Relaxed structures from a DFT study of Cl on P's site in GaP (F-43m)

They can include metastable forms and reference structures, such as a clean host or a free molecule. Learned potentials proposed many of the starting structures, and made any amorphous part.

The perfect supercell (256 Ga and 256 P atoms), relaxed in r2SCAN:
512
Lattice="0 0 -21.8077 0 -21.8077 0 -21.8077 0 0" pbc="T T T"
P -17.719 -20.444 -20.445
P -12.267 -20.445 -20.445
P -6.815 -20.444 -20.445
P -1.363 -20.444 -20.445
P -20.445 -17.719 -20.445
P -14.993 -17.719 -20.445
P -9.541 -17.719 -20.445
P -4.089 -17.719 -20.445
P -17.719 -14.993 -20.445
P -12.267 -14.993 -20.445
P -6.815 -14.993 -20.445
P -1.363 -14.993 -20.445
P -20.445 -12.267 -20.445
P -14.993 -12.267 -20.445
P -9.541 -12.267 -20.445
P -4.089 -12.267 -20.445
P -17.719 -9.541 -20.445
P -12.267 -9.541 -20.445
P -6.815 -9.541 -20.445
P -1.363 -9.541 -20.445
P -20.445 -6.815 -20.445
P -14.993 -6.815 -20.445
P -9.541 -6.815 -20.445
P -4.089 -6.815 -20.445
P -17.719 -4.089 -20.445
P -12.267 -4.089 -20.445
P -6.815 -4.089 -20.445
P -1.363 -4.089 -20.445
P -20.445 -1.363 -20.445
P -14.993 -1.363 -20.445
P -9.541 -1.363 -20.445
P -4.089 -1.363 -20.445
Ga -16.356 -19.082 -19.082
Ga -10.904 -19.082 -19.082
Ga -5.452 -19.082 -19.082
Ga 0 -19.082 -19.082
Ga -19.082 -16.356 -19.082
Ga -13.63 -16.356 -19.082
Ga -8.178 -16.356 -19.082
Ga -2.726 -16.356 -19.082
Ga -16.356 -13.63 -19.082
Ga -10.904 -13.63 -19.082
Ga -5.452 -13.63 -19.082
Ga 0 -13.63 -19.082
Ga -19.082 -10.904 -19.082
Ga -13.63 -10.904 -19.082
Ga -8.178 -10.904 -19.082
Ga -2.726 -10.904 -19.082
Ga -16.356 -8.178 -19.082
Ga -10.904 -8.178 -19.082
Ga -5.452 -8.178 -19.082
Ga 0 -8.178 -19.082
Ga -19.082 -5.452 -19.082
Ga -13.63 -5.452 -19.082
Ga -8.178 -5.452 -19.082
Ga -2.726 -5.452 -19.082
Ga -16.356 -2.726 -19.082
Ga -10.904 -2.726 -19.082
Ga -5.452 -2.726 -19.082
Ga 0 -2.726 -19.082
Ga -19.082 0 -19.082
Ga -13.63 0 -19.082
Ga -8.178 0 -19.082
Ga -2.726 0 -19.082
P -20.445 -20.444 -17.719
P -14.993 -20.444 -17.719
P -9.541 -20.444 -17.719
P -4.089 -20.445 -17.719
P -17.719 -17.719 -17.719
P -12.267 -17.719 -17.719
P -6.815 -17.719 -17.719
P -1.363 -17.719 -17.719
P -20.445 -14.993 -17.719
P -14.993 -14.993 -17.719
P -9.541 -14.993 -17.719
P -4.089 -14.993 -17.719
P -17.719 -12.267 -17.719
P -12.267 -12.267 -17.719
P -6.815 -12.267 -17.719
P -1.363 -12.267 -17.719
P -20.445 -9.541 -17.719
P -14.993 -9.541 -17.719
P -9.541 -9.541 -17.719
P -4.089 -9.541 -17.719
P -17.719 -6.815 -17.719
P -12.267 -6.815 -17.719
P -6.815 -6.815 -17.719
P -1.363 -6.815 -17.719
P -20.445 -4.089 -17.719
P -14.993 -4.089 -17.719
P -9.541 -4.089 -17.719
P -4.089 -4.089 -17.719
P -17.719 -1.363 -17.719
P -12.267 -1.363 -17.719
P -6.815 -1.363 -17.719
P -1.363 -1.363 -17.719
Ga -19.082 -19.082 -16.356
Ga -13.63 -19.082 -16.356
Ga -8.178 -19.082 -16.356
Ga -2.726 -19.082 -16.356
Ga -16.356 -16.356 -16.356
Ga -10.904 -16.356 -16.356
Ga -5.452 -16.356 -16.356
Ga 0 -16.356 -16.356
Ga -19.082 -13.63 -16.356
Ga -13.63 -13.63 -16.356
Ga -8.178 -13.63 -16.356
Ga -2.726 -13.63 -16.356
Ga -16.356 -10.904 -16.356
Ga -10.904 -10.904 -16.356
Ga -5.452 -10.904 -16.356
Ga 0 -10.904 -16.356
Ga -19.082 -8.178 -16.356
Ga -13.63 -8.178 -16.356
Ga -8.178 -8.178 -16.356
Ga -2.726 -8.178 -16.356
Ga -16.356 -5.452 -16.356
Ga -10.904 -5.452 -16.356
Ga -5.452 -5.452 -16.356
Ga 0 -5.452 -16.356
Ga -19.082 -2.726 -16.356
Ga -13.63 -2.726 -16.356
Ga -8.178 -2.726 -16.356
Ga -2.726 -2.726 -16.356
Ga -16.356 0 -16.356
Ga -10.904 0 -16.356
Ga -5.452 0 -16.356
Ga 0 0 -16.356
P -17.719 -20.444 -14.993
P -12.267 -20.444 -14.993
P -6.815 -20.444 -14.993
P -1.363 -20.445 -14.993
P -20.445 -17.719 -14.993
P -14.993 -17.719 -14.993
P -9.541 -17.719 -14.993
P -4.089 -17.719 -14.993
P -17.719 -14.993 -14.993
P -12.267 -14.993 -14.993
P -6.815 -14.993 -14.993
P -1.363 -14.993 -14.993
P -20.445 -12.267 -14.993
P -14.993 -12.267 -14.993
P -9.541 -12.267 -14.993
P -4.089 -12.267 -14.993
P -17.719 -9.541 -14.993
P -12.267 -9.541 -14.993
P -6.815 -9.541 -14.993
P -1.363 -9.541 -14.993
P -20.445 -6.815 -14.993
P -14.993 -6.815 -14.993
P -9.541 -6.815 -14.993
P -4.089 -6.815 -14.993
P -17.719 -4.089 -14.993
P -12.267 -4.089 -14.993
P -6.815 -4.089 -14.993
P -1.363 -4.089 -14.993
P -20.445 -1.363 -14.993
P -14.993 -1.363 -14.993
P -9.541 -1.363 -14.993
P -4.089 -1.363 -14.993
Ga -16.356 -19.082 -13.63
Ga -10.904 -19.082 -13.63
Ga -5.452 -19.082 -13.63
Ga 0 -19.082 -13.63
Ga -19.082 -16.356 -13.63
Ga -13.63 -16.356 -13.63
Ga -8.178 -16.356 -13.63
Ga -2.726 -16.356 -13.63
Ga -16.356 -13.63 -13.63
Ga -10.904 -13.63 -13.63
Ga -5.452 -13.63 -13.63
Ga 0 -13.63 -13.63
Ga -19.082 -10.904 -13.63
Ga -13.63 -10.904 -13.63
Ga -8.178 -10.904 -13.63
Ga -2.726 -10.904 -13.63
Ga -16.356 -8.178 -13.63
Ga -10.904 -8.178 -13.63
Ga -5.452 -8.178 -13.63
Ga 0 -8.178 -13.63
Ga -19.082 -5.452 -13.63
Ga -13.63 -5.452 -13.63
Ga -8.178 -5.452 -13.63
Ga -2.726 -5.452 -13.63
Ga -16.356 -2.726 -13.63
Ga -10.904 -2.726 -13.63
Ga -5.452 -2.726 -13.63
Ga 0 -2.726 -13.63
Ga -19.082 0 -13.63
Ga -13.63 0 -13.63
Ga -8.178 0 -13.63
Ga -2.726 0 -13.63
P -20.445 -20.445 -12.267
P -14.993 -20.444 -12.267
P -9.541 -20.444 -12.267
P -4.089 -20.444 -12.267
P -17.719 -17.719 -12.267
P -12.267 -17.719 -12.267
P -6.815 -17.719 -12.267
P -1.363 -17.719 -12.267
P -20.445 -14.993 -12.267
P -14.993 -14.993 -12.267
P -9.541 -14.993 -12.267
P -4.089 -14.993 -12.267
P -17.719 -12.267 -12.267
P -12.267 -12.267 -12.267
P -6.815 -12.267 -12.267
P -1.363 -12.267 -12.267
P -20.445 -9.541 -12.267
P -14.993 -9.541 -12.267
P -9.541 -9.541 -12.267
P -4.089 -9.541 -12.267
P -17.719 -6.815 -12.267
P -12.267 -6.815 -12.267
P -6.815 -6.815 -12.267
P -1.363 -6.815 -12.267
P -20.445 -4.089 -12.267
P -14.993 -4.089 -12.267
P -9.541 -4.089 -12.267
P -4.089 -4.089 -12.267
P -17.719 -1.363 -12.267
P -12.267 -1.363 -12.267
P -6.815 -1.363 -12.267
P -1.363 -1.363 -12.267
Ga -19.082 -19.082 -10.904
Ga -13.63 -19.082 -10.904
Ga -8.178 -19.082 -10.904
Ga -2.726 -19.082 -10.904
Ga -16.356 -16.356 -10.904
Ga -10.904 -16.356 -10.904
Ga -5.452 -16.356 -10.904
Ga 0 -16.356 -10.904
Ga -19.082 -13.63 -10.904
Ga -13.63 -13.63 -10.904
Ga -8.178 -13.63 -10.904
Ga -2.726 -13.63 -10.904
Ga -16.356 -10.904 -10.904
Ga -10.904 -10.904 -10.904
Ga -5.452 -10.904 -10.904
Ga 0 -10.904 -10.904
Ga -19.082 -8.178 -10.904
Ga -13.63 -8.178 -10.904
Ga -8.178 -8.178 -10.904
Ga -2.726 -8.178 -10.904
Ga -16.356 -5.452 -10.904
Ga -10.904 -5.452 -10.904
Ga -5.452 -5.452 -10.904
Ga 0 -5.452 -10.904
Ga -19.082 -2.726 -10.904
Ga -13.63 -2.726 -10.904
Ga -8.178 -2.726 -10.904
Ga -2.726 -2.726 -10.904
Ga -16.356 0 -10.904
Ga -10.904 0 -10.904
Ga -5.452 0 -10.904
Ga 0 0 -10.904
P -17.719 -20.444 -9.541
P -12.267 -20.444 -9.541
P -6.815 -20.444 -9.541
P -1.363 -20.444 -9.541
P -20.445 -17.719 -9.541
P -14.993 -17.719 -9.541
P -9.541 -17.719 -9.541
P -4.089 -17.719 -9.541
P -17.719 -14.993 -9.541
P -12.267 -14.993 -9.541
P -6.815 -14.993 -9.541
P -1.363 -14.993 -9.541
P -20.445 -12.267 -9.541
P -14.993 -12.267 -9.541
P -9.541 -12.267 -9.541
P -4.089 -12.267 -9.541
P -17.719 -9.541 -9.541
P -12.267 -9.541 -9.541
P -6.815 -9.541 -9.541
P -1.363 -9.541 -9.541
P -20.445 -6.815 -9.541
P -14.993 -6.815 -9.541
P -9.541 -6.815 -9.541
P -4.089 -6.815 -9.541
P -17.719 -4.089 -9.541
P -12.267 -4.089 -9.541
P -6.815 -4.089 -9.541
P -1.363 -4.089 -9.541
P -20.445 -1.363 -9.541
P -14.993 -1.363 -9.541
P -9.541 -1.363 -9.541
P -4.089 -1.363 -9.541
Ga -16.356 -19.082 -8.178
Ga -10.904 -19.082 -8.178
Ga -5.452 -19.082 -8.178
Ga 0 -19.082 -8.178
Ga -19.082 -16.356 -8.178
Ga -13.63 -16.356 -8.178
Ga -8.178 -16.356 -8.178
Ga -2.726 -16.356 -8.178
Ga -16.356 -13.63 -8.178
Ga -10.904 -13.63 -8.178
Ga -5.452 -13.63 -8.178
Ga 0 -13.63 -8.178
Ga -19.082 -10.904 -8.178
Ga -13.63 -10.904 -8.178
Ga -8.178 -10.904 -8.178
Ga -2.726 -10.904 -8.178
Ga -16.356 -8.178 -8.178
Ga -10.904 -8.178 -8.178
Ga -5.452 -8.178 -8.178
Ga 0 -8.178 -8.178
Ga -19.082 -5.452 -8.178
Ga -13.63 -5.452 -8.178
Ga -8.178 -5.452 -8.178
Ga -2.726 -5.452 -8.178
Ga -16.356 -2.726 -8.178
Ga -10.904 -2.726 -8.178
Ga -5.452 -2.726 -8.178
Ga 0 -2.726 -8.178
Ga -19.082 0 -8.178
Ga -13.63 0 -8.178
Ga -8.178 0 -8.178
Ga -2.726 0 -8.178
P -20.445 -20.444 -6.815
P -14.993 -20.444 -6.815
P -9.541 -20.444 -6.815
P -4.089 -20.444 -6.815
P -17.719 -17.719 -6.815
P -12.267 -17.719 -6.815
P -6.815 -17.719 -6.815
P -1.363 -17.719 -6.815
P -20.445 -14.993 -6.815
P -14.993 -14.993 -6.815
P -9.541 -14.993 -6.815
P -4.089 -14.993 -6.815
P -17.719 -12.267 -6.815
P -12.267 -12.267 -6.815
P -6.815 -12.267 -6.815
P -1.363 -12.267 -6.815
P -20.445 -9.541 -6.815
P -14.993 -9.541 -6.815
P -9.541 -9.541 -6.815
P -4.089 -9.541 -6.815
P -17.719 -6.815 -6.815
P -12.267 -6.815 -6.815
P -6.815 -6.815 -6.815
P -1.363 -6.815 -6.815
P -20.445 -4.089 -6.815
P -14.993 -4.089 -6.815
P -9.541 -4.089 -6.815
P -4.089 -4.089 -6.815
P -17.719 -1.363 -6.815
P -12.267 -1.363 -6.815
P -6.815 -1.363 -6.815
P -1.363 -1.363 -6.815
Ga -19.082 -19.082 -5.452
Ga -13.63 -19.082 -5.452
Ga -8.178 -19.082 -5.452
Ga -2.726 -19.082 -5.452
Ga -16.356 -16.356 -5.452
Ga -10.904 -16.356 -5.452
Ga -5.452 -16.356 -5.452
Ga 0 -16.356 -5.452
Ga -19.082 -13.63 -5.452
Ga -13.63 -13.63 -5.452
Ga -8.178 -13.63 -5.452
Ga -2.726 -13.63 -5.452
Ga -16.356 -10.904 -5.452
Ga -10.904 -10.904 -5.452
Ga -5.452 -10.904 -5.452
Ga 0 -10.904 -5.452
Ga -19.082 -8.178 -5.452
Ga -13.63 -8.178 -5.452
Ga -8.178 -8.178 -5.452
Ga -2.726 -8.178 -5.452
Ga -16.356 -5.452 -5.452
Ga -10.904 -5.452 -5.452
Ga -5.452 -5.452 -5.452
Ga 0 -5.452 -5.452
Ga -19.082 -2.726 -5.452
Ga -13.63 -2.726 -5.452
Ga -8.178 -2.726 -5.452
Ga -2.726 -2.726 -5.452
Ga -16.356 0 -5.452
Ga -10.904 0 -5.452
Ga -5.452 0 -5.452
Ga 0 0 -5.452
P -17.719 -20.445 -4.089
P -12.267 -20.444 -4.089
P -6.815 -20.444 -4.089
P -1.363 -20.444 -4.089
P -20.445 -17.719 -4.089
P -14.993 -17.719 -4.089
P -9.541 -17.719 -4.089
P -4.089 -17.719 -4.089
P -17.719 -14.993 -4.089
P -12.267 -14.993 -4.089
P -6.815 -14.993 -4.089
P -1.363 -14.993 -4.089
P -20.445 -12.267 -4.089
P -14.993 -12.267 -4.089
P -9.541 -12.267 -4.089
P -4.089 -12.267 -4.089
P -17.719 -9.541 -4.089
P -12.267 -9.541 -4.089
P -6.815 -9.541 -4.089
P -1.363 -9.541 -4.089
P -20.445 -6.815 -4.089
P -14.993 -6.815 -4.089
P -9.541 -6.815 -4.089
P -4.089 -6.815 -4.089
P -17.719 -4.089 -4.089
P -12.267 -4.089 -4.089
P -6.815 -4.089 -4.089
P -1.363 -4.089 -4.089
P -20.445 -1.363 -4.089
P -14.993 -1.363 -4.089
P -9.541 -1.363 -4.089
P -4.089 -1.363 -4.089
Ga -16.356 -19.082 -2.726
Ga -10.904 -19.082 -2.726
Ga -5.452 -19.082 -2.726
Ga 0 -19.082 -2.726
Ga -19.082 -16.356 -2.726
Ga -13.63 -16.356 -2.726
Ga -8.178 -16.356 -2.726
Ga -2.726 -16.356 -2.726
Ga -16.356 -13.63 -2.726
Ga -10.904 -13.63 -2.726
Ga -5.452 -13.63 -2.726
Ga 0 -13.63 -2.726
Ga -19.082 -10.904 -2.726
Ga -13.63 -10.904 -2.726
Ga -8.178 -10.904 -2.726
Ga -2.726 -10.904 -2.726
Ga -16.356 -8.178 -2.726
Ga -10.904 -8.178 -2.726
Ga -5.452 -8.178 -2.726
Ga 0 -8.178 -2.726
Ga -19.082 -5.452 -2.726
Ga -13.63 -5.452 -2.726
Ga -8.178 -5.452 -2.726
Ga -2.726 -5.452 -2.726
Ga -16.356 -2.726 -2.726
Ga -10.904 -2.726 -2.726
Ga -5.452 -2.726 -2.726
Ga 0 -2.726 -2.726
Ga -19.082 0 -2.726
Ga -13.63 0 -2.726
Ga -8.178 0 -2.726
Ga -2.726 0 -2.726
P -20.445 -20.444 -1.363
P -14.993 -20.445 -1.363
P -9.541 -20.444 -1.363
P -4.089 -20.444 -1.363
P -17.719 -17.719 -1.363
P -12.267 -17.719 -1.363
P -6.815 -17.719 -1.363
P -1.363 -17.719 -1.363
P -20.445 -14.993 -1.363
P -14.993 -14.993 -1.363
P -9.541 -14.993 -1.363
P -4.089 -14.993 -1.363
P -17.719 -12.267 -1.363
P -12.267 -12.267 -1.363
P -6.815 -12.267 -1.363
P -1.363 -12.267 -1.363
P -20.445 -9.541 -1.363
P -14.993 -9.541 -1.363
P -9.541 -9.541 -1.363
P -4.089 -9.541 -1.363
P -17.719 -6.815 -1.363
P -12.267 -6.815 -1.363
P -6.815 -6.815 -1.363
P -1.363 -6.815 -1.363
P -20.445 -4.089 -1.363
P -14.993 -4.089 -1.363
P -9.541 -4.089 -1.363
P -4.089 -4.089 -1.363
P -17.719 -1.363 -1.363
P -12.267 -1.363 -1.363
P -6.815 -1.363 -1.363
P -1.363 -1.363 -1.363
Ga -19.082 -19.082 0
Ga -13.63 -19.082 0
Ga -8.178 -19.082 0
Ga -2.726 -19.082 0
Ga -16.356 -16.356 0
Ga -10.904 -16.356 0
Ga -5.452 -16.356 0
Ga 0 -16.356 0
Ga -19.082 -13.63 0
Ga -13.63 -13.63 0
Ga -8.178 -13.63 0
Ga -2.726 -13.63 0
Ga -16.356 -10.904 0
Ga -10.904 -10.904 0
Ga -5.452 -10.904 0
Ga 0 -10.904 0
Ga -19.082 -8.178 0
Ga -13.63 -8.178 0
Ga -8.178 -8.178 0
Ga -2.726 -8.178 0
Ga -16.356 -5.452 0
Ga -10.904 -5.452 0
Ga -5.452 -5.452 0
Ga 0 -5.452 0
Ga -19.082 -2.726 0
Ga -13.63 -2.726 0
Ga -8.178 -2.726 0
Ga -2.726 -2.726 0
Ga -16.356 0 0
Ga -10.904 0 0
Ga -5.452 0 0
Ga 0 0 0
